Relaxed structures: GaNi on amorphous SiO2

The learned potential PET-MAD made the oxide and the electrode by melting and quenching. DFT then relaxed the atoms toward forces of 0.1 eV/Å.

A periodic stack of oxide and electrode (Ga41Ni40O68Si34), relaxed in r2SCAN:
183
Lattice="10.5 0 0 0 10.5 0 0 0 24.925" pbc="T T T"
Si 6.473 4.989 0.283
Si 3.726 6.117 0.429
O 8.867 2.756 0.481
O 2.858 4.783 0.82
Si 3.924 0.412 0.909
O 5.234 5.803 0.87
Si 0.224 7.278 0.927
O 5.269 9.969 0.876
O 0.503 5.688 1.047
O 9.106 7.442 0.996
O 7.85 10.142 0.961
O 0.802 3.008 1.301
O 3.288 7.417 1.261
O 2.646 9.993 1.267
O 7.655 5.139 1.393
Si 1.449 4.494 1.564
Si 9.808 2.505 1.772
Si 8.279 6.488 2.012
O 4.03 1.563 2.062
O 0.983 8.129 2.107
Si 2.543 8.596 2.051
O 9.669 0.942 2.296
Si 8.175 0.243 2.422
O 7.222 1.516 2.688
O 7.08 7.324 2.701
O 9.321 3.476 2.973
O 9.411 6.202 3.126
O 1.554 4.529 3.189
O 5.52 3.371 3.431
Si 4.33 2.195 3.539
O 3.304 8.908 3.479
O 7.834 9.655 3.607
O 3.32 6.417 3.912
Si 6.628 2.26 3.993
Si 7.196 8.203 4.051
O 2.946 2.587 4.285
O 5.362 1.289 4.495
Si 1.743 3.646 4.543
Si 4.024 7.823 4.453
Si 9.304 3.486 4.593
O 5.622 8.133 4.62
Si 9.533 6.434 4.709
O 7.893 2.688 4.945
O 0.323 2.937 4.972
O 0.603 6.842 5.034
O 8.33 7.517 5.05
Si 2.174 6.349 5.134
O 9.194 4.951 5.296
O 2.15 4.802 5.638
O 3.101 7.589 5.883
Ga 6.42 6.165 7.939
Ga 5.479 10.182 7.924
Ga 3.655 7.503 8.019
Ni 8.473 4.845 8.394
Ga 10.08 6.625 8.739
Ga 0.21 4.113 8.94
Ga 6.38 3.878 8.993
Ni 5.63 8.068 8.971
Ga 9.773 0.301 9.148
Ga 2.394 5.605 9.061
Ga 7.662 9.418 9.226
Ni 3.601 9.736 9.32
Ga 1.588 8.387 9.367
Ni 7.896 7.066 9.548
Ga 2.515 1.4 9.615
Ga 8.446 2.571 9.566
Ni 9.855 8.582 10.005
Ni 0.244 2.159 10.131
Ga 5.201 0.892 10.194
Ni 2.225 3.622 10.239
Ga 4.429 4.333 10.524
Ga 8.685 5.092 10.733
Ni 1.103 10.284 10.693
Ni 7.486 0.727 10.879
Ga 6.063 6.463 10.901
Ga 3.953 7.862 10.858
Ni 6.072 9.116 11.118
Ni 6.272 2.792 11.152
Ni 0.45 4.437 11.512
Ni 2.619 5.879 11.486
Ni 3.812 2.283 11.627
Ga 0.195 6.839 11.608
Ga 8.251 8.111 11.713
Ga 9.71 0.792 11.812
Ga 3.196 10.389 11.803
Ni 8.838 3.017 11.993
Ni 1.98 8.323 12.032
Ni 1.459 1.998 12.246
Ni 5.393 0.556 12.643
Ni 10.274 9.178 12.564
Ni 4.839 5.345 12.71
Ga 7.014 4.464 12.763
Ni 7.865 10.008 13.023
Ni 9.162 5.411 13.059
Ni 6.856 6.852 13.113
Ga 2.78 4.009 13.175
Ga 7.259 1.768 13.411
Ni 5.196 3.002 13.465
Ga 3.347 7.004 13.538
Ga 5.693 8.9 13.491
Ni 1.135 5.83 13.605
Ga 0.144 3.481 13.683
Ni 9.11 7.586 13.944
Ga 1.168 0.27 14
Ga 3.472 1.422 13.987
Ni 3.363 9.427 13.982
Ni 9.579 1.413 14.081
Ga 0.976 8.107 14.335
Ni 8.264 3.616 14.65
Ni 5.204 7.054 15.036
Ni 7.681 5.996 15.137
Ga 9.121 9.749 15.069
Ni 6.614 0.061 15.2
Ga 5.78 4.708 15.197
Ni 3.81 3.331 15.462
Ga 9.829 5.361 15.494
Ni 6.282 2.47 15.604
Ni 1.591 4.385 15.554
Ga 7.21 8.197 15.663
Ni 2.86 7.883 15.848
Ni 2.603 0.022 16.035
Ni 10.188 3.016 15.979
Ga 3.533 5.629 15.977
Ga 4.731 9.262 16.067
Ni 0.102 0.672 16.245
Ga 8.309 1.592 16.177
Ni 9.6 7.696 16.281
Ga 1.912 2.22 16.398
Ga 4.596 1.264 16.511
Ga 1.162 6.511 16.682
Ga 0.963 9.095 16.917
O 7.409 9.999 19.126
O 9.29 1.377 19.401
O 1.677 1.699 19.568
O 6.564 7.166 19.578
O 6.851 2.179 19.838
O 4.295 2.416 19.814
Si 7.828 0.889 19.96
Si 6.957 8.681 20.017
O 1.276 5.591 20.083
Si 0.151 1.761 20.191
O 5.739 4.636 20.253
Si 5.638 3.024 20.509
Si 2.942 2.002 20.586
O 10.478 3.287 20.792
Si 6.373 6.037 20.798
O 5.9 9.379 21.099
Si 1.199 4.303 21.151
O 8.106 8.508 21.207
O 0.239 0.62 21.316
O 3.005 7.182 21.334
O 2.485 3.35 21.382
O 7.808 5.595 21.449
Si 1.507 6.62 21.366
O 7.827 0.53 21.58
O 3.278 0.797 21.624
O 0.561 7.876 21.73
O 5.456 6.808 21.913
O 5.484 2.765 22.13
Si 7.229 9.589 22.094
O 1.22 5.363 22.415
Si 4.078 7.44 22.515
Si 0.186 0.413 22.892
O 7.859 2.782 22.973
Si 8.38 5.683 22.969
O 3.912 9.022 22.97
Si 3.175 10.486 23.025
Si 10.26 8.124 23.124
O 9.061 7.094 23.212
O 9.697 9.661 23.226
O 1.606 10.342 23.375
O 10.316 1.861 23.516
Si 6.352 2.558 23.479
O 9.46 4.547 23.468
O 6.902 9.228 23.63
Si 9.194 2.988 23.833
O 3.691 6.509 23.79
O 7.058 5.674 23.884
O 6.35 1.101 24.128
O 3.719 0.889 24.288
O 0.715 7.836 24.415
O 5.977 3.524 24.733
Si 6.591 10.216 24.886

A periodic stack of oxide and electrode (Ga41Ni40O68Si34), relaxed in r2SCAN:
183
Lattice="10.5 0 0 0 10.5 0 0 0 26.4655" pbc="T T T"
O 5.206 5.141 0.242
Si 3.423 8.278 0.368
Si 5.068 3.582 0.648
O 9.252 3.746 0.728
O 6.584 3.019 0.766
Si 0.145 4.596 0.851
Si 5.783 6.481 0.944
O 1.464 3.696 1.139
O 7.179 9.7 1.081
O 4.532 7.464 1.219
O 2.737 9.331 1.367
Si 8.027 3.01 1.52
O 8.448 1.468 1.712
O 2.349 1.384 1.873
O 4.083 3.454 1.938
Si 2.529 2.968 2.117
O 10.434 5.615 2.088
Si 7.959 0.021 2.235
O 6.636 6.061 2.255
Si 2.513 10.417 2.527
O 9.238 9.634 2.626
O 7.745 3.738 2.947
O 1.22 9.974 3.365
O 6.998 0.248 3.512
Si 7.283 5.202 3.471
O 3.734 0.02 3.59
O 2.195 3.349 3.647
Si 10.21 6.099 3.612
O 0.071 7.652 3.702
Si 10.35 9.229 3.717
O 8.645 5.892 4.035
O 4.737 7.359 4.186
O 6.099 5.062 4.59
O 0.774 5.362 4.588
O 10.48 1.701 4.752
Si 2.012 4.372 4.88
Si 6.715 0.179 5.102
O 3.431 5.131 5.144
Si 4.822 5.953 5.06
Si 3.836 0.252 5.194
O 9.848 9.668 5.198
O 5.308 0.943 5.439
O 6.472 9.102 5.492
Si 5.09 8.243 5.552
Si 9.615 0.676 5.745
O 2.559 1.064 5.742
O 8.001 0.842 5.879
Si 1.159 1.865 5.933
O 3.898 9.283 5.902
O 1.575 3.42 6.135
O 5.151 6.843 6.436
O 0.133 1.084 7
Ga 4.638 4.76 9.142
Ga 9.141 5.143 9.053
Ga 7.199 3.094 9.201
Ga 1.101 4.031 9.276
Ga 3.285 7.261 9.349
Ga 5.823 7.338 9.402
Ga 0.686 6.738 9.464
Ga 2.52 0.426 9.619
Ga 5.059 1.195 9.555
Ni 3.247 2.84 9.681
Ni 4.439 9.295 9.739
Ga 6.767 9.787 9.684
Ni 6.891 5.319 9.928
Ni 2.683 5.269 10.438
Ni 1.891 8.838 10.403
Ni 7.901 1.273 10.512
Ga 10.161 0.081 10.577
Ga 9.569 2.992 10.579
Ga 8.143 7.306 10.639
Ni 1.238 2.084 10.705
Ni 5.362 3.174 10.86
Ni 10.242 8.268 10.99
Ni 9.045 5.301 11.531
Ni 8.1 9.483 11.588
Ga 5.082 5.433 11.66
Ni 5.666 0.239 11.779
Ni 0.797 4.261 11.8
Ni 3.625 7.296 11.83
Ga 7.392 3.662 11.893
Ga 3.552 9.621 11.941
Ga 3.717 1.734 11.97
Ga 1.242 6.499 12.028
Ga 5.877 8.338 12.129
Ni 1.5 0.318 12.21
Ni 3.287 3.966 12.418
Ni 9.82 1.591 12.514
Ga 7.517 1.096 12.894
Ni 9.455 7.35 13.02
Ni 1.53 8.563 13.041
Ga 1.424 2.557 13.228
Ni 5.609 2.586 13.303
Ga 7.536 6.061 13.332
Ga 9.84 9.703 13.301
Ga 10.041 5.068 13.724
Ni 5.299 6.578 13.685
Ni 6.97 9.499 13.867
Ga 2.908 6.842 14.11
Ni 4.446 8.798 14.23
Ga 2.67 10.351 14.249
Ni 1.815 4.673 14.364
Ga 7.612 3.253 14.491
Ga 4.435 4.503 14.509
Ni 0.612 0.83 14.628
Ni 3.443 2.32 14.574
Ga 5.332 0.625 14.768
Ni 9.957 2.962 14.769
Ni 8.683 0.616 14.896
Ga 0.385 7.597 14.897
Ni 8.679 8.477 15.237
Ni 6.613 5.308 15.472
Ga 6.438 7.691 15.521
Ni 5.711 2.834 15.903
Ni 2.463 8.525 15.887
Ni 4.291 6.658 16.069
Ga 1.611 2.401 16.195
Ni 6.891 9.899 16.243
Ga 8.695 6.313 16.285
Ni 3.181 0.478 16.38
Ni 8.448 3.926 16.526
Ni 2.909 4.38 16.507
Ga 0.249 4.543 16.509
Ni 9.944 1.608 16.721
Ga 1.959 6.448 16.819
Ga 4.608 9.08 16.812
Ga 1.02 10.147 16.841
Ga 7.582 1.7 16.946
Ni 10.482 7.876 17.139
Ga 9.049 9.894 17.093
Ga 5.14 4.759 17.18
Ni 5.395 0.814 17.296
Ga 3.843 2.47 17.519
O 10.466 7.548 19.184
O 0.821 2.124 19.799
O 0.305 4.903 19.987
O 1.578 9.899 20.138
Si 0.521 8.651 20.332
Si 10.31 6.38 20.403
Si 0.203 3.402 20.632
Si 1.471 0.945 20.755
O 9.156 3.08 20.885
O 9.651 9.305 20.888
O 8.822 6.295 21.048
O 0.812 7.343 21.328
O 2.802 1.689 21.356
O 6.603 2.93 21.535
O 3.656 7.023 21.718
O 8.258 0.726 21.795
Si 8.097 2.314 21.818
O 6.463 7.418 21.786
O 0.434 0.76 22.007
O 1.03 3.481 22.04
O 3.442 4.39 22.08
Si 9.583 10.368 22.099
Si 2.567 3.025 22.309
Si 7.769 6.566 22.264
Si 5.016 7.522 22.519
O 7.146 5.215 22.862
Si 3.41 5.825 22.856
Si 6.727 3.687 23.011
O 4.842 9.012 23.096
O 8.105 2.856 23.382
O 8.528 7.306 23.475
O 9.578 9.692 23.542
O 4.776 6.329 23.657
O 2.924 2.561 23.813
O 5.457 3.393 23.926
O 2.185 5.831 23.918
O 4.83 0.814 24.282
Si 9.489 8.286 24.323
Si 4.372 2.331 24.497
O 0.439 7.638 24.507
Si 5.063 9.745 24.518
O 6.582 9.505 25.004
Si 1.376 6.506 25.165
O 4.061 9.132 25.619
O 8.895 8.607 25.791
O 0.46 5.412 25.945
O 4.254 2.687 26.05
O 2.366 7.215 26.229
Si 7.353 8.783 26.228
O 6.78 7.287 26.435

A periodic stack of oxide and electrode (Ga41Ni40O68Si34), relaxed in r2SCAN:
183
Lattice="10.5 0 0 0 10.5 0 0 0 27.596" pbc="T T T"
O 4.707 1.791 0.066
O 7.699 8.688 0.713
Si 9.104 7.881 0.805
O 2.616 0.584 1.041
Si 6.206 9.19 1.012
O 10.061 8.984 1.455
Si 5.26 1.62 1.568
O 6.039 0.206 1.67
O 9.334 6.536 1.724
O 5.722 8.05 2.032
O 5.881 3.042 2.152
O 0.484 0.666 2.283
O 3.617 4.683 2.441
O 1.451 6.344 2.366
Si 2.082 1.003 2.556
O 3.938 1.9 2.625
Si 10.015 9.989 2.696
Si 10.409 5.955 2.813
Si 4.504 3.45 3.002
O 10.362 4.34 2.987
O 8.551 0.08 3.182
Si 2.814 5.935 3.157
O 1.652 2.438 3.298
O 3.862 7.129 3.428
Si 5.385 7.662 3.534
O 2.624 10.36 3.621
Si 0.299 3.095 3.946
O 0.08 9.202 3.995
O 9.42 2.28 4.241
O 10.024 6.54 4.275
O 6.357 6.57 4.288
O 5.594 9.009 4.424
Si 8.463 0.998 4.545
O 4.718 3.712 4.56
O 2.308 5.537 4.62
O 6.913 1.391 4.96
Si 2.905 10.331 5.219
O 4.035 1.026 5.377
O 0.849 3.521 5.429
Si 10.488 9.618 5.551
O 9.216 0.136 5.731
Si 5.571 1.257 5.942
Si 1.734 4.784 5.909
Si 6.683 6.415 5.898
Si 9.89 6.686 5.875
O 1.412 10.357 5.928
Si 5.273 9.013 6.029
O 3.633 9.063 5.988
Si 4.706 3.996 6.166
O 8.296 6.32 6.205
O 10.191 8.226 6.345
O 5.808 5.156 6.446
O 0.589 5.778 6.585
O 6.005 7.712 6.649
O 3.158 4.339 6.661
O 5.848 10.359 6.743
O 5.362 2.631 6.798
Ga 1.404 0.003 9.299
Ga 6.102 3.409 10.181
Ga 8.52 3.76 10.244
Ga 4.019 7.599 10.262
Ga 1.306 6.626 10.365
Ga 4.329 5.162 10.659
Ga 1.517 2.777 10.843
Ni 0.064 4.619 10.763
Ni 2.096 8.828 10.797
Ga 6.15 8.831 10.907
Ni 3.868 2.831 11.028
Ga 9.053 6.351 10.98
Ga 5.468 1.098 11.221
Ga 10.25 8.702 11.206
Ga 2.943 0.633 11.442
Ga 8.51 0.079 11.463
Ni 0.461 0.444 11.469
Ni 7.522 2.163 11.743
Ni 2.256 4.938 11.793
Ga 6.739 6.018 12.002
Ni 8.037 8.145 12.031
Ga 9.903 2.475 12.267
Ni 5.685 3.925 12.546
Ga 4.155 9.138 12.632
Ga 2.169 7.17 12.883
Ni 6.526 10.274 12.898
Ga 0.057 5.37 13.026
Ni 4.338 5.955 13.017
Ni 8.328 4.149 13.064
Ni 1.815 9.538 13.081
Ni 1.688 1.632 13.291
Ga 3.356 3.428 13.26
Ni 5.911 7.778 13.463
Ni 10.264 8.153 13.535
Ni 4.464 1.175 13.595
Ga 10.267 0.042 13.826
Ga 6.675 2.282 13.872
Ni 8.598 6.49 14.123
Ga 7.996 8.944 14.319
Ni 0.574 3.466 14.351
Ni 2.336 5.277 14.434
Ga 6.624 5.222 14.535
Ni 9.031 2.013 14.646
Ni 3.302 8.229 14.764
Ga 2.766 0.158 14.98
Ni 4.774 3.894 15.083
Ga 5.356 9.455 15.109
Ga 0.479 6.694 15.224
Ni 7.05 0.605 15.426
Ni 2.657 2.634 15.443
Ga 9.001 4.427 15.432
Ga 4.356 6.246 15.422
Ni 0.706 1.238 15.606
Ni 0.981 9.061 15.567
Ni 6.678 7.343 15.785
Ga 4.862 1.633 16.047
Ni 9.283 10.263 16
Ni 6.884 3.132 16.114
Ni 9.13 7.914 16.21
Ni 0.038 3.135 16.675
Ga 1.958 4.525 16.679
Ni 2.225 6.858 16.817
Ni 5.958 5.233 16.999
Ga 8.69 1.726 17.101
Ni 4.796 7.811 17.172
Ga 2.78 9.053 17.203
Ga 7.193 9.295 17.203
Ni 2.852 0.923 17.301
Ni 10.295 5.628 17.264
Ni 4.082 3.423 17.486
Ga 7.996 6.303 17.483
Ga 0.633 0.2 17.724
Ni 6.459 1.223 17.771
Ni 8.423 4.034 17.814
Ga 0.333 7.865 17.884
Ga 3.921 5.727 18.095
Ga 4.832 10.123 18.088
Ga 6.224 3.435 18.52
Ni 9.292 9.483 18.515
Ga 2.163 2.647 18.687
Ga 10.482 3.885 18.94
O 7.889 9.858 19.814
Si 0.033 9.182 20.38
O 1.542 8.6 20.717
O 6.835 7.639 20.8
O 0.147 0.251 20.875
Si 7.861 8.909 21.096
O 2.539 6.229 21.319
O 4.2 8.188 21.28
O 9.425 8.418 21.348
O 5.086 5.692 21.482
Si 2.623 7.834 21.611
Si 5.521 7.269 21.656
O 0.804 2.475 21.987
O 3.096 3.822 22.098
Si 3.635 5.341 22.142
Si 0.317 0.959 22.287
O 7.322 9.53 22.532
Si 1.714 3.462 22.882
O 5.87 7.521 23.227
O 2.365 8.02 23.213
O 9.54 0.831 23.338
O 0.878 4.807 23.274
O 1.303 0.17 23.363
O 3.714 5.854 23.691
Si 6.7 8.778 23.832
O 2.091 2.732 24.268
Si 2.934 7.088 24.426
Si 0.067 0.166 24.466
O 9.798 6.438 24.625
O 5.667 9.688 24.712
Si 0.552 5.412 24.758
O 7.844 8.214 24.835
O 10.238 9.192 25.023
O 1.764 6.363 25.283
Si 9.341 7.851 25.31
O 3.789 7.993 25.451
O 0.295 1.295 25.624
Si 1.222 2.648 25.634
O 0.414 4.08 25.731
Si 4.561 9.357 25.862
O 3.483 0.062 26.119
O 2.295 2.421 26.814
O 9.468 7.522 26.885
Si 3.235 1.187 27.272
O 5.327 9.132 27.269
